Relaxed structures from a DFT study of these cases:
- a 2-atom Ta cluster on bare tetragonal W2N(001), of the β-Mo2N type
- a single Ta adatom on bare tetragonal W2N(001), of the β-Mo2N type
- a 3-atom Ta cluster on bare tetragonal W2N(001), of the β-Mo2N type
- a 4-atom Ta cluster on bare tetragonal W2N(001), of the β-Mo2N type
- a 5-atom Ta cluster on bare tetragonal W2N(001), of the β-Mo2N type
- a 6-atom Ta cluster on bare tetragonal W2N(001), of the β-Mo2N type

They can include metastable forms and reference structures, such as a clean host or a free molecule. Learned potentials proposed many of the starting structures, and made any amorphous part.

A slab (N32Ta4W64), relaxed in PBEsol with the first 48 atoms held:
100
Lattice="12.1025 0 0 0 12.1025 0 0 0 24.8" pbc="T T F"
W 3.026 0 2
W 9.077 0 2
W 0 3.026 2
W 6.051 3.026 2
W 3.026 6.051 2
W 9.077 6.051 2
W 0 9.077 2
W 6.051 9.077 2
N 4.538 1.513 2.143
N 10.59 1.513 2.143
N 1.513 4.538 2.143
N 7.564 4.538 2.143
N 4.538 7.564 2.143
N 10.59 7.564 2.143
N 1.513 10.59 2.143
N 7.564 10.59 2.143
W 0 0 2.286
W 6.051 0 2.286
W 3.026 3.026 2.286
W 9.077 3.026 2.286
W 0 6.051 2.286
W 6.051 6.051 2.286
W 3.026 9.077 2.286
W 9.077 9.077 2.286
W 1.513 1.513 3.96
W 7.564 1.513 3.96
W 4.538 4.538 3.96
W 10.59 4.538 3.96
W 1.513 7.564 3.96
W 7.564 7.564 3.96
W 4.538 10.59 3.96
W 10.59 10.59 3.96
N 3.026 0 4.103
N 9.077 0 4.103
N 0 3.026 4.103
N 6.051 3.026 4.103
N 3.026 6.051 4.103
N 9.077 6.051 4.103
N 0 9.077 4.103
N 6.051 9.077 4.103
W 4.538 1.513 4.246
W 10.59 1.513 4.246
W 1.513 4.538 4.246
W 7.564 4.538 4.246
W 4.538 7.564 4.246
W 10.59 7.564 4.246
W 1.513 10.59 4.246
W 7.564 10.59 4.246
W 12.057 0.046 5.915
W 3.071 9.031 5.916
W 6.065 0.005 6.119
N 1.511 1.509 6.093
N 7.569 1.515 6.052
W 3.031 3.039 6.119
W 9.053 3.049 6.1
N 4.541 4.543 6.052
N 10.587 4.533 6.052
W 6.075 6.028 6.1
W 12.098 6.038 6.12
N 1.515 7.568 6.093
N 7.559 7.561 6.052
W 9.063 9.072 6.119
N 4.535 10.587 6.093
N 10.594 10.592 6.093
W 3.141 0.115 6.293
W 6.076 3.05 6.323
W 0.05 3.054 6.327
W 2.976 6.023 6.327
W 9.053 6.027 6.323
W 11.988 8.962 6.293
W 6.079 9.126 6.327
W 9.049 12.053 6.327
N 12.062 0.04 7.933
N 3.066 9.036 7.933
W 1.512 10.59 7.912
W 7.608 1.516 8.048
W 10.549 1.553 7.998
W 1.513 4.538 8.005
W 7.564 4.538 7.984
W 10.586 4.495 8.048
W 4.542 4.582 8.048
W 4.579 7.523 7.998
W 7.521 7.56 8.048
W 7.564 10.59 8.005
W 4.497 1.471 8.074
W 10.631 7.606 8.074
W 1.634 1.52 8.171
W 1.391 7.557 8.171
W 10.582 10.468 8.171
W 4.546 10.711 8.171
N 6.126 0.04 8.311
N 3.066 3.101 8.311
N 9.045 3.058 8.336
N 6.084 6.019 8.336
N 12.063 5.976 8.312
N 9.002 9.037 8.311
Ta 12.099 0.004 9.942
Ta 3.029 9.075 9.942
Ta 0.334 9.411 9.904
Ta 2.692 11.769 9.904

A slab (N32Ta4W64, net moment 1.7 μB), relaxed in PBEsol with the first 48 atoms held:
100
Lattice="12.1025 0 0 0 12.1025 0 0 0 24.8" pbc="T T F"
W 3.026 0 2
W 9.077 0 2
W 0 3.026 2
W 6.051 3.026 2
W 3.026 6.051 2
W 9.077 6.051 2
W 0 9.077 2
W 6.051 9.077 2
N 4.538 1.513 2.143
N 10.59 1.513 2.143
N 1.513 4.538 2.143
N 7.564 4.538 2.143
N 4.538 7.564 2.143
N 10.59 7.564 2.143
N 1.513 10.59 2.143
N 7.564 10.59 2.143
W 0 0 2.286
W 6.051 0 2.286
W 3.026 3.026 2.286
W 9.077 3.026 2.286
W 0 6.051 2.286
W 6.051 6.051 2.286
W 3.026 9.077 2.286
W 9.077 9.077 2.286
W 1.513 1.513 3.96
W 7.564 1.513 3.96
W 4.538 4.538 3.96
W 10.59 4.538 3.96
W 1.513 7.564 3.96
W 7.564 7.564 3.96
W 4.538 10.59 3.96
W 10.59 10.59 3.96
N 3.026 0 4.103
N 9.077 0 4.103
N 0 3.026 4.103
N 6.051 3.026 4.103
N 3.026 6.051 4.103
N 9.077 6.051 4.103
N 0 9.077 4.103
N 6.051 9.077 4.103
W 4.538 1.513 4.246
W 10.59 1.513 4.246
W 1.513 4.538 4.246
W 7.564 4.538 4.246
W 4.538 7.564 4.246
W 10.59 7.564 4.246
W 1.513 10.59 4.246
W 7.564 10.59 4.246
W 9.056 3.062 5.973
W 0.036 12.083 5.975
W 6.059 0 6.149
N 1.514 1.507 6.068
N 7.575 1.52 6.08
W 3.018 3.008 6.139
N 4.538 4.536 6.068
N 10.584 4.539 6.068
W 12.086 6.044 6.139
W 6.038 6.066 6.121
N 1.51 7.564 6.068
N 7.564 7.575 6.068
W 3.04 9.064 6.121
W 9.077 9.084 6.149
N 4.549 10.59 6.069
N 10.597 10.601 6.08
W 3.038 0.003 6.326
W 6.041 2.997 6.323
W 0.085 3.111 6.311
W 3.052 6.077 6.323
W 9.08 6.064 6.325
W 6.032 9.058 6.336
W 12.074 9.067 6.323
W 8.981 12.007 6.298
W 10.584 1.508 7.914
W 4.55 1.513 7.991
N 9.014 3.079 8.026
W 7.541 4.54 7.978
W 4.528 7.553 7.986
W 10.589 7.576 7.991
W 1.515 10.566 7.977
W 7.559 10.584 8
N 0.054 12.039 8.028
W 7.49 1.398 8.12
W 1.532 1.604 8.143
W 1.522 4.547 8.063
W 4.582 4.541 8.062
W 10.681 4.559 8.143
W 7.573 7.513 8.063
W 1.515 7.607 8.062
W 10.475 10.517 8.12
W 4.488 10.599 8.063
N 3.115 3.043 8.323
N 0.018 6.141 8.324
N 6.029 6.075 8.343
N 3.049 9.054 8.343
N 9.02 9.03 8.391
N 6.005 12.045 8.391
Ta 11.642 0.439 10.013
Ta 9.513 2.569 10.012
Ta 0.139 3.165 10.017
Ta 11.115 2.043 12.035

A slab (N32Ta4W64, net moment 2.1 μB), relaxed in PBEsol with the first 48 atoms held:
100
Lattice="12.1025 0 0 0 12.1025 0 0 0 24.8" pbc="T T F"
W 3.026 0 2
W 9.077 0 2
W 0 3.026 2
W 6.051 3.026 2
W 3.026 6.051 2
W 9.077 6.051 2
W 0 9.077 2
W 6.051 9.077 2
N 4.538 1.513 2.143
N 10.59 1.513 2.143
N 1.513 4.538 2.143
N 7.564 4.538 2.143
N 4.538 7.564 2.143
N 10.59 7.564 2.143
N 1.513 10.59 2.143
N 7.564 10.59 2.143
W 0 0 2.286
W 6.051 0 2.286
W 3.026 3.026 2.286
W 9.077 3.026 2.286
W 0 6.051 2.286
W 6.051 6.051 2.286
W 3.026 9.077 2.286
W 9.077 9.077 2.286
W 1.513 1.513 3.96
W 7.564 1.513 3.96
W 4.538 4.538 3.96
W 10.59 4.538 3.96
W 1.513 7.564 3.96
W 7.564 7.564 3.96
W 4.538 10.59 3.96
W 10.59 10.59 3.96
N 3.026 0 4.103
N 9.077 0 4.103
N 0 3.026 4.103
N 6.051 3.026 4.103
N 3.026 6.051 4.103
N 9.077 6.051 4.103
N 0 9.077 4.103
N 6.051 9.077 4.103
W 4.538 1.513 4.246
W 10.59 1.513 4.246
W 1.513 4.538 4.246
W 7.564 4.538 4.246
W 4.538 7.564 4.246
W 10.59 7.564 4.246
W 1.513 10.59 4.246
W 7.564 10.59 4.246
W 9.046 3.056 5.896
W 0.057 12.046 6.016
W 6.06 0.002 6.136
N 1.514 1.505 6.067
N 7.576 1.52 6.091
N 4.538 4.534 6.059
N 10.582 4.527 6.091
W 12.101 6.043 6.136
W 6.02 6.083 6.085
N 1.517 7.553 6.064
N 7.568 7.565 6.059
W 3.04 9.063 6.124
N 4.549 10.585 6.064
N 10.598 10.589 6.067
W 3.01 3.009 6.158
W 9.094 9.093 6.158
W 3.043 0.004 6.325
W 6.016 2.969 6.323
W 0.087 3.109 6.301
W 3.038 6.053 6.328
W 9.133 6.086 6.323
W 6.049 9.065 6.328
W 12.099 9.06 6.325
W 8.994 12.016 6.301
W 10.621 1.481 7.948
N 9.014 3.088 7.914
W 4.538 1.499 7.998
W 7.506 4.597 7.98
W 4.543 7.559 7.976
W 10.604 7.565 7.997
W 1.528 10.575 7.957
W 1.523 1.601 8.124
W 1.462 4.492 8.065
W 4.571 4.518 8.052
W 7.584 7.532 8.052
W 1.534 7.592 8.06
W 4.51 10.569 8.06
W 7.61 10.64 8.065
W 10.501 10.579 8.124
N 0.088 12.015 8.088
W 7.571 1.392 8.177
W 10.711 4.531 8.177
N 0.043 6.116 8.329
N 6.01 6.093 8.309
N 3.051 9.051 8.347
N 5.987 12.06 8.329
N 3.081 3.042 8.35
N 9.061 9.021 8.35
Ta 9.523 0.437 10.02
Ta 11.666 2.581 10.02
Ta 8.96 3.143 9.962
Ta 10.202 1.902 12.04

A slab (N32Ta4W64), relaxed in PBEsol with the first 48 atoms held:
100
Lattice="12.1025 0 0 0 12.1025 0 0 0 24.8" pbc="T T F"
W 3.026 0 2
W 9.077 0 2
W 0 3.026 2
W 6.051 3.026 2
W 3.026 6.051 2
W 9.077 6.051 2
W 0 9.077 2
W 6.051 9.077 2
N 4.538 1.513 2.143
N 10.59 1.513 2.143
N 1.513 4.538 2.143
N 7.564 4.538 2.143
N 4.538 7.564 2.143
N 10.59 7.564 2.143
N 1.513 10.59 2.143
N 7.564 10.59 2.143
W 0 0 2.286
W 6.051 0 2.286
W 3.026 3.026 2.286
W 9.077 3.026 2.286
W 0 6.051 2.286
W 6.051 6.051 2.286
W 3.026 9.077 2.286
W 9.077 9.077 2.286
W 1.513 1.513 3.96
W 7.564 1.513 3.96
W 4.538 4.538 3.96
W 10.59 4.538 3.96
W 1.513 7.564 3.96
W 7.564 7.564 3.96
W 4.538 10.59 3.96
W 10.59 10.59 3.96
N 3.026 0 4.103
N 9.077 0 4.103
N 0 3.026 4.103
N 6.051 3.026 4.103
N 3.026 6.051 4.103
N 9.077 6.051 4.103
N 0 9.077 4.103
N 6.051 9.077 4.103
W 4.538 1.513 4.246
W 10.59 1.513 4.246
W 1.513 4.538 4.246
W 7.564 4.538 4.246
W 4.538 7.564 4.246
W 10.59 7.564 4.246
W 1.513 10.59 4.246
W 7.564 10.59 4.246
W 12.058 0.046 5.958
N 4.551 4.53 6.04
N 10.592 4.536 6.046
N 7.583 7.547 6.045
W 2.99 9.055 6.038
N 1.509 1.507 6.062
N 7.547 1.494 6.079
W 3.004 3.036 6.104
W 9.088 3.055 6.099
W 6.131 5.998 6.054
W 0.009 6.062 6.102
N 1.5 7.557 6.058
W 9.11 9.051 6.111
N 4.544 10.589 6.129
N 10.573 10.607 6.072
W 9.078 0.04 6.333
W 0.032 3.059 6.315
W 6.126 3.08 6.303
W 3.001 6.027 6.293
W 9.11 6.064 6.323
W 6.029 9.05 6.294
W 12.009 8.988 6.289
W 3.118 0.06 6.363
W 6.017 12.101 6.39
W 1.404 10.591 7.832
W 4.582 7.432 7.94
N 12.03 0.083 7.994
W 10.591 1.548 7.971
W 10.638 4.546 8.041
W 1.498 4.586 7.97
W 4.542 4.565 8.028
W 7.589 4.59 7.962
W 7.591 7.593 8.038
W 10.631 7.561 8.001
W 7.549 10.536 7.963
W 1.632 1.599 8.118
W 4.628 1.666 8.143
W 7.635 1.672 8.121
W 1.631 7.66 8.13
W 10.531 10.523 8.112
W 4.301 10.201 8.177
N 9.129 3.13 8.332
N 3.027 3.151 8.322
N 6.118 6.029 8.304
N 0.063 6.115 8.277
N 9.094 9.026 8.355
N 3.422 8.355 9.162
N 6.226 1.561 9.465
Ta 5.929 11.762 9.626
Ta 3.117 12.032 9.758
Ta 0.367 11.779 9.95
Ta 2.175 9.601 10.086

A slab (N32Ta4W64, net moment 1.6 μB), relaxed in r2SCAN+rVV10 with the first 48 atoms held:
100
Lattice="12.1025 0 0 0 12.1025 0 0 0 24.8" pbc="T T F"
W 3.026 0 2
W 9.077 0 2
W 0 3.026 2
W 6.051 3.026 2
W 3.026 6.051 2
W 9.077 6.051 2
W 0 9.077 2
W 6.051 9.077 2
N 4.538 1.513 2.143
N 10.59 1.513 2.143
N 1.513 4.538 2.143
N 7.564 4.538 2.143
N 4.538 7.564 2.143
N 10.59 7.564 2.143
N 1.513 10.59 2.143
N 7.564 10.59 2.143
W 0 0 2.286
W 6.051 0 2.286
W 3.026 3.026 2.286
W 9.077 3.026 2.286
W 0 6.051 2.286
W 6.051 6.051 2.286
W 3.026 9.077 2.286
W 9.077 9.077 2.286
W 1.513 1.513 3.96
W 7.564 1.513 3.96
W 4.538 4.538 3.96
W 10.59 4.538 3.96
W 1.513 7.564 3.96
W 7.564 7.564 3.96
W 4.538 10.59 3.96
W 10.59 10.59 3.96
N 3.026 0 4.103
N 9.077 0 4.103
N 0 3.026 4.103
N 6.051 3.026 4.103
N 3.026 6.051 4.103
N 9.077 6.051 4.103
N 0 9.077 4.103
N 6.051 9.077 4.103
W 4.538 1.513 4.246
W 10.59 1.513 4.246
W 1.513 4.538 4.246
W 7.564 4.538 4.246
W 4.538 7.564 4.246
W 10.59 7.564 4.246
W 1.513 10.59 4.246
W 7.564 10.59 4.246
W 12.057 0.047 5.891
W 3.073 9.031 5.891
N 1.504 1.502 6.098
N 7.565 1.514 6.055
W 3.023 3.038 6.117
W 9.043 3.058 6.092
N 4.54 4.54 6.055
N 10.586 4.536 6.056
W 0.003 6.041 6.123
W 6.084 6.018 6.092
N 1.52 7.572 6.099
N 7.562 7.56 6.056
W 9.067 9.079 6.122
N 4.528 10.581 6.098
N 10.598 10.597 6.099
W 6.063 12.1 6.117
W 3.154 0.128 6.321
W 0.057 3.069 6.345
W 6.083 3.058 6.34
W 2.969 6.008 6.345
W 9.047 6.021 6.342
W 11.979 8.954 6.316
W 6.095 9.134 6.344
W 9.034 12.046 6.345
N 12.065 0.033 7.918
N 3.058 9.039 7.918
W 1.513 10.59 7.938
W 10.549 1.554 8.012
W 1.513 4.538 8.017
W 7.564 4.538 7.993
W 4.58 7.523 8.012
W 7.564 10.59 8.017
W 4.496 1.47 8.097
W 7.612 1.516 8.057
W 10.591 4.494 8.058
W 4.542 4.586 8.057
W 7.519 7.565 8.057
W 10.63 7.604 8.093
W 1.629 1.531 8.189
W 1.391 7.554 8.185
W 10.58 10.468 8.185
W 4.557 10.705 8.188
N 6.137 0.043 8.339
N 3.069 3.111 8.34
N 9.043 3.062 8.346
N 6.088 6.017 8.346
N 12.062 5.968 8.348
N 8.994 9.036 8.347
Ta 12.097 0.046 9.942
Ta 3.072 9.072 9.941
Ta 0.337 9.414 9.92
Ta 2.709 11.786 9.927

A slab (N32Ta4W64, net moment 1.3 μB), relaxed in RPBE with the first 48 atoms held:
100
Lattice="12.1025 0 0 0 12.1025 0 0 0 24.8" pbc="T T F"
W 3.026 0 2
W 9.077 0 2
W 0 3.026 2
W 6.051 3.026 2
W 3.026 6.051 2
W 9.077 6.051 2
W 0 9.077 2
W 6.051 9.077 2
N 4.538 1.513 2.143
N 10.59 1.513 2.143
N 1.513 4.538 2.143
N 7.564 4.538 2.143
N 4.538 7.564 2.143
N 10.59 7.564 2.143
N 1.513 10.59 2.143
N 7.564 10.59 2.143
W 0 0 2.286
W 6.051 0 2.286
W 3.026 3.026 2.286
W 9.077 3.026 2.286
W 0 6.051 2.286
W 6.051 6.051 2.286
W 3.026 9.077 2.286
W 9.077 9.077 2.286
W 1.513 1.513 3.96
W 7.564 1.513 3.96
W 4.538 4.538 3.96
W 10.59 4.538 3.96
W 1.513 7.564 3.96
W 7.564 7.564 3.96
W 4.538 10.59 3.96
W 10.59 10.59 3.96
N 3.026 0 4.103
N 9.077 0 4.103
N 0 3.026 4.103
N 6.051 3.026 4.103
N 3.026 6.051 4.103
N 9.077 6.051 4.103
N 0 9.077 4.103
N 6.051 9.077 4.103
W 4.538 1.513 4.246
W 10.59 1.513 4.246
W 1.513 4.538 4.246
W 7.564 4.538 4.246
W 4.538 7.564 4.246
W 10.59 7.564 4.246
W 1.513 10.59 4.246
W 7.564 10.59 4.246
W 12.059 0.043 5.984
W 3.069 9.034 5.984
N 7.571 1.512 6.111
N 4.537 4.545 6.111
N 10.591 4.532 6.111
N 7.557 7.565 6.111
W 6.062 0.003 6.2
N 1.508 1.506 6.158
W 3.028 3.036 6.201
W 9.064 3.039 6.162
W 6.064 6.038 6.163
W 12.1 6.041 6.2
N 1.518 7.57 6.158
W 9.066 9.074 6.2
N 4.532 10.585 6.158
N 10.596 10.595 6.158
W 3.135 0.11 6.376
W 0.048 3.058 6.418
W 6.079 3.053 6.401
W 2.978 6.02 6.419
W 9.049 6.024 6.4
W 11.993 8.967 6.376
W 6.083 9.125 6.418
W 9.045 12.055 6.418
N 12.064 0.039 8.048
N 3.064 9.038 8.049
W 7.596 1.524 8.148
W 10.543 1.559 8.114
W 1.513 4.538 8.12
W 7.564 4.538 8.094
W 10.578 4.506 8.148
W 4.55 4.571 8.149
W 4.585 7.517 8.115
W 7.532 7.553 8.148
W 1.512 10.59 8.062
W 7.564 10.589 8.119
W 4.491 1.466 8.189
W 10.637 7.611 8.188
W 1.635 1.51 8.288
W 1.39 7.566 8.288
W 10.592 10.468 8.288
W 4.536 10.713 8.288
N 6.13 0.042 8.473
N 3.067 3.104 8.473
N 9.04 3.062 8.503
N 6.089 6.014 8.503
N 12.06 5.973 8.473
N 8.998 9.035 8.472
Ta 12.072 0.029 10.109
Ta 3.053 9.049 10.108
Ta 0.337 9.415 10.119
Ta 2.687 11.764 10.12

A slab (N32Ta4W64, net moment 2.8 μB), relaxed in r2SCAN+rVV10 with the first 48 atoms held:
100
Lattice="12.1025 0 0 0 12.1025 0 0 0 24.8" pbc="T T F"
W 3.026 0 2
W 9.077 0 2
W 0 3.026 2
W 6.051 3.026 2
W 3.026 6.051 2
W 9.077 6.051 2
W 0 9.077 2
W 6.051 9.077 2
N 4.538 1.513 2.143
N 10.59 1.513 2.143
N 1.513 4.538 2.143
N 7.564 4.538 2.143
N 4.538 7.564 2.143
N 10.59 7.564 2.143
N 1.513 10.59 2.143
N 7.564 10.59 2.143
W 0 0 2.286
W 6.051 0 2.286
W 3.026 3.026 2.286
W 9.077 3.026 2.286
W 0 6.051 2.286
W 6.051 6.051 2.286
W 3.026 9.077 2.286
W 9.077 9.077 2.286
W 1.513 1.513 3.96
W 7.564 1.513 3.96
W 4.538 4.538 3.96
W 10.59 4.538 3.96
W 1.513 7.564 3.96
W 7.564 7.564 3.96
W 4.538 10.59 3.96
W 10.59 10.59 3.96
N 3.026 0 4.103
N 9.077 0 4.103
N 0 3.026 4.103
N 6.051 3.026 4.103
N 3.026 6.051 4.103
N 9.077 6.051 4.103
N 0 9.077 4.103
N 6.051 9.077 4.103
W 4.538 1.513 4.246
W 10.59 1.513 4.246
W 1.513 4.538 4.246
W 7.564 4.538 4.246
W 4.538 7.564 4.246
W 10.59 7.564 4.246
W 1.513 10.59 4.246
W 7.564 10.59 4.246
W 9.054 3.065 5.936
W 0.04 12.08 5.937
N 1.511 1.504 6.076
N 7.583 1.528 6.088
W 3.015 3.001 6.149
N 4.537 4.533 6.074
N 10.581 4.536 6.076
W 12.078 6.041 6.149
W 6.038 6.066 6.12
N 1.508 7.562 6.074
N 7.567 7.578 6.072
W 3.04 9.064 6.12
N 4.553 10.592 6.072
N 10.605 10.609 6.088
W 6.059 0.002 6.153
W 9.079 9.085 6.152
W 3.043 0.001 6.342
W 6.038 2.992 6.34
W 0.098 3.123 6.34
W 3.062 6.087 6.34
W 9.078 6.068 6.341
W 12.069 9.064 6.34
W 8.968 11.994 6.322
W 6.025 9.051 6.355
W 10.58 1.503 7.919
W 4.55 1.513 7.996
N 9.019 3.081 7.991
W 7.54 4.534 7.988
W 4.525 7.551 7.995
W 10.59 7.576 7.996
W 1.508 10.565 7.988
W 7.557 10.582 8.007
N 0.056 12.044 7.993
W 7.476 1.38 8.144
W 4.587 4.544 8.072
W 1.532 4.557 8.078
W 7.574 7.501 8.074
W 1.519 7.613 8.072
W 10.457 10.502 8.144
W 4.476 10.6 8.074
W 1.538 1.615 8.16
W 10.692 4.564 8.16
N 3.127 3.047 8.355
N 6.028 6.076 8.364
N 0.022 6.152 8.355
N 9.006 9.018 8.425
N 3.05 9.053 8.364
N 5.992 12.031 8.425
Ta 11.625 0.397 9.997
Ta 9.473 2.551 9.997
Ta 0.089 3.114 10.008
Ta 11.002 1.928 12.062

A slab (N32Ta4W64, net moment 2 μB), relaxed in RPBE with the first 48 atoms held:
100
Lattice="12.1025 0 0 0 12.1025 0 0 0 24.8" pbc="T T F"
W 3.026 0 2
W 9.077 0 2
W 0 3.026 2
W 6.051 3.026 2
W 3.026 6.051 2
W 9.077 6.051 2
W 0 9.077 2
W 6.051 9.077 2
N 4.538 1.513 2.143
N 10.59 1.513 2.143
N 1.513 4.538 2.143
N 7.564 4.538 2.143
N 4.538 7.564 2.143
N 10.59 7.564 2.143
N 1.513 10.59 2.143
N 7.564 10.59 2.143
W 0 0 2.286
W 6.051 0 2.286
W 3.026 3.026 2.286
W 9.077 3.026 2.286
W 0 6.051 2.286
W 6.051 6.051 2.286
W 3.026 9.077 2.286
W 9.077 9.077 2.286
W 1.513 1.513 3.96
W 7.564 1.513 3.96
W 4.538 4.538 3.96
W 10.59 4.538 3.96
W 1.513 7.564 3.96
W 7.564 7.564 3.96
W 4.538 10.59 3.96
W 10.59 10.59 3.96
N 3.026 0 4.103
N 9.077 0 4.103
N 0 3.026 4.103
N 6.051 3.026 4.103
N 3.026 6.051 4.103
N 9.077 6.051 4.103
N 0 9.077 4.103
N 6.051 9.077 4.103
W 4.538 1.513 4.246
W 10.59 1.513 4.246
W 1.513 4.538 4.246
W 7.564 4.538 4.246
W 4.538 7.564 4.246
W 10.59 7.564 4.246
W 1.513 10.59 4.246
W 7.564 10.59 4.246
W 9.059 3.057 6.047
W 0.032 12.085 6.048
N 1.514 1.506 6.126
N 7.574 1.521 6.141
N 4.537 4.534 6.133
N 10.582 4.54 6.126
N 1.509 7.562 6.133
N 7.565 7.573 6.132
N 4.547 10.591 6.133
N 10.598 10.6 6.141
W 6.056 0.002 6.222
W 3.019 3.006 6.221
W 12.083 6.045 6.221
W 6.044 6.061 6.194
W 3.035 9.07 6.194
W 9.079 9.082 6.222
W 3.039 0.002 6.417
W 6.04 2.999 6.41
W 0.08 3.105 6.394
W 3.052 6.077 6.406
W 9.079 6.064 6.416
W 6.034 9.06 6.423
W 12.076 9.066 6.409
W 8.987 12.012 6.383
W 4.551 1.512 8.107
W 10.586 1.51 8.059
N 9.014 3.083 8.139
W 7.536 4.545 8.094
W 4.528 7.554 8.096
W 10.589 7.577 8.106
W 1.52 10.561 8.094
W 7.563 10.589 8.11
N 0.058 12.039 8.141
W 7.49 1.4 8.23
W 1.514 4.539 8.184
W 4.579 4.547 8.166
W 7.572 7.518 8.169
W 1.522 7.604 8.166
W 10.477 10.516 8.23
W 4.492 10.597 8.17
W 1.524 1.614 8.253
W 10.692 4.551 8.253
N 3.119 3.045 8.476
N 0.02 6.145 8.476
N 6.027 6.081 8.508
N 3.055 9.052 8.508
N 9.018 9.032 8.553
N 6.006 12.043 8.553
Ta 11.65 0.419 10.18
Ta 9.494 2.576 10.179
Ta 0.138 3.163 10.238
Ta 11.072 1.999 12.268

A slab (N32Ta5W64), relaxed in PBEsol with the first 48 atoms held:
101
Lattice="12.1025 0 0 0 12.1025 0 0 0 24.8" pbc="T T F"
W 3.026 0 2
W 9.077 0 2
W 0 3.026 2
W 6.051 3.026 2
W 3.026 6.051 2
W 9.077 6.051 2
W 0 9.077 2
W 6.051 9.077 2
N 4.538 1.513 2.143
N 10.59 1.513 2.143
N 1.513 4.538 2.143
N 7.564 4.538 2.143
N 4.538 7.564 2.143
N 10.59 7.564 2.143
N 1.513 10.59 2.143
N 7.564 10.59 2.143
W 0 0 2.286
W 6.051 0 2.286
W 3.026 3.026 2.286
W 9.077 3.026 2.286
W 0 6.051 2.286
W 6.051 6.051 2.286
W 3.026 9.077 2.286
W 9.077 9.077 2.286
W 1.513 1.513 3.96
W 7.564 1.513 3.96
W 4.538 4.538 3.96
W 10.59 4.538 3.96
W 1.513 7.564 3.96
W 7.564 7.564 3.96
W 4.538 10.59 3.96
W 10.59 10.59 3.96
N 3.026 0 4.103
N 9.077 0 4.103
N 0 3.026 4.103
N 6.051 3.026 4.103
N 3.026 6.051 4.103
N 9.077 6.051 4.103
N 0 9.077 4.103
N 6.051 9.077 4.103
W 4.538 1.513 4.246
W 10.59 1.513 4.246
W 1.513 4.538 4.246
W 7.564 4.538 4.246
W 4.538 7.564 4.246
W 10.59 7.564 4.246
W 1.513 10.59 4.246
W 7.564 10.59 4.246
W 9.03 3.065 5.91
W 0.046 12.063 5.91
N 4.545 4.54 6.048
N 1.517 7.57 6.045
N 1.512 1.505 6.124
N 7.57 1.511 6.089
W 3.048 3.048 6.1
N 10.577 4.536 6.077
W 6.039 6.066 6.077
W 12.083 6.062 6.112
N 7.563 7.558 6.051
W 3.093 9.053 6.095
N 4.541 10.594 6.054
N 10.585 10.588 6.084
W 6.046 12.069 6.051
W 9.066 9.072 6.153
W 6.051 2.99 6.32
W 0.094 3.137 6.292
W 3.058 6.08 6.302
W 9.118 6.077 6.322
W 6.035 9.04 6.324
W 12 9.001 6.297
W 8.959 11.987 6.278
W 3.038 0.019 6.376
W 10.623 1.46 7.931
N 9.06 3.078 7.926
N 11.982 11.91 7.927
W 4.615 4.561 8.039
W 7.527 4.565 7.998
W 4.54 7.523 7.978
W 7.544 7.521 8.042
W 1.507 7.58 8.033
W 10.593 7.566 8.006
W 1.494 10.531 8.012
W 4.577 1.454 8.071
W 10.708 4.531 8.145
W 1.461 4.583 8.057
W 4.434 10.564 8.108
W 7.577 10.637 8.058
W 7.621 1.414 8.198
W 1.691 1.81 8.195
W 10.389 10.524 8.158
N 6.046 12.053 8.189
N 3.139 3.192 8.281
N 0.003 6.136 8.33
N 6.047 6.073 8.345
N 3.06 8.97 8.28
N 8.987 8.951 8.372
Ta 2.85 0.004 9.667
Ta 0.105 0.032 9.925
Ta 11.841 2.688 9.855
Ta 9.04 3.007 9.935
Ta 9.448 0.361 9.955

A slab (N32Ta5W64), relaxed in PBEsol with the first 48 atoms held:
101
Lattice="12.1025 0 0 0 12.1025 0 0 0 24.8" pbc="T T F"
W 3.026 0 2
W 9.077 0 2
W 0 3.026 2
W 6.051 3.026 2
W 3.026 6.051 2
W 9.077 6.051 2
W 0 9.077 2
W 6.051 9.077 2
N 4.538 1.513 2.143
N 10.59 1.513 2.143
N 1.513 4.538 2.143
N 7.564 4.538 2.143
N 4.538 7.564 2.143
N 10.59 7.564 2.143
N 1.513 10.59 2.143
N 7.564 10.59 2.143
W 0 0 2.286
W 6.051 0 2.286
W 3.026 3.026 2.286
W 9.077 3.026 2.286
W 0 6.051 2.286
W 6.051 6.051 2.286
W 3.026 9.077 2.286
W 9.077 9.077 2.286
W 1.513 1.513 3.96
W 7.564 1.513 3.96
W 4.538 4.538 3.96
W 10.59 4.538 3.96
W 1.513 7.564 3.96
W 7.564 7.564 3.96
W 4.538 10.59 3.96
W 10.59 10.59 3.96
N 3.026 0 4.103
N 9.077 0 4.103
N 0 3.026 4.103
N 6.051 3.026 4.103
N 3.026 6.051 4.103
N 9.077 6.051 4.103
N 0 9.077 4.103
N 6.051 9.077 4.103
W 4.538 1.513 4.246
W 10.59 1.513 4.246
W 1.513 4.538 4.246
W 7.564 4.538 4.246
W 4.538 7.564 4.246
W 10.59 7.564 4.246
W 1.513 10.59 4.246
W 7.564 10.59 4.246
W 6.085 6.017 5.927
W 2.992 9.111 5.927
N 1.512 1.515 6.049
N 7.565 1.511 6.049
N 10.592 4.538 6.049
N 10.588 10.591 6.049
W 6.039 0.005 6.122
W 12.079 0.024 6.082
W 3.038 3.021 6.123
W 9.101 3.002 6.082
N 4.535 4.556 6.082
W 12.098 6.063 6.122
N 1.53 7.561 6.081
N 7.547 7.568 6.081
W 9.082 9.065 6.123
N 4.542 10.572 6.081
W 3.059 0.031 6.307
W 9.108 0.031 6.32
W 6.018 2.995 6.307
W 12.071 2.994 6.32
W 2.92 5.946 6.338
W 9.107 6.084 6.306
W 12.072 9.044 6.306
W 6.156 9.182 6.338
N 6.058 6.045 7.931
N 3.019 9.083 7.93
W 1.519 1.455 8.043
W 4.539 1.513 7.997
W 10.59 1.513 7.986
W 7.559 1.572 8.043
W 7.579 4.524 8.021
W 10.531 4.544 8.043
W 10.589 7.564 7.997
W 1.498 10.604 8.021
W 10.648 10.584 8.043
W 1.505 4.53 8.067
W 4.467 4.466 8.15
W 1.44 7.493 8.149
W 4.538 7.564 8.149
W 7.636 7.636 8.149
W 7.572 10.598 8.067
W 4.609 10.662 8.149
N 12.081 0.022 8.311
N 6.093 0.1 8.316
N 2.984 2.925 8.317
N 9.099 3.004 8.311
N 12.002 6.01 8.316
N 9.177 9.118 8.317
Ta 3.026 6.052 9.812
Ta 6.05 9.076 9.813
Ta 6.135 5.967 9.954
Ta 2.941 9.161 9.954
Ta 4.538 7.564 11.19
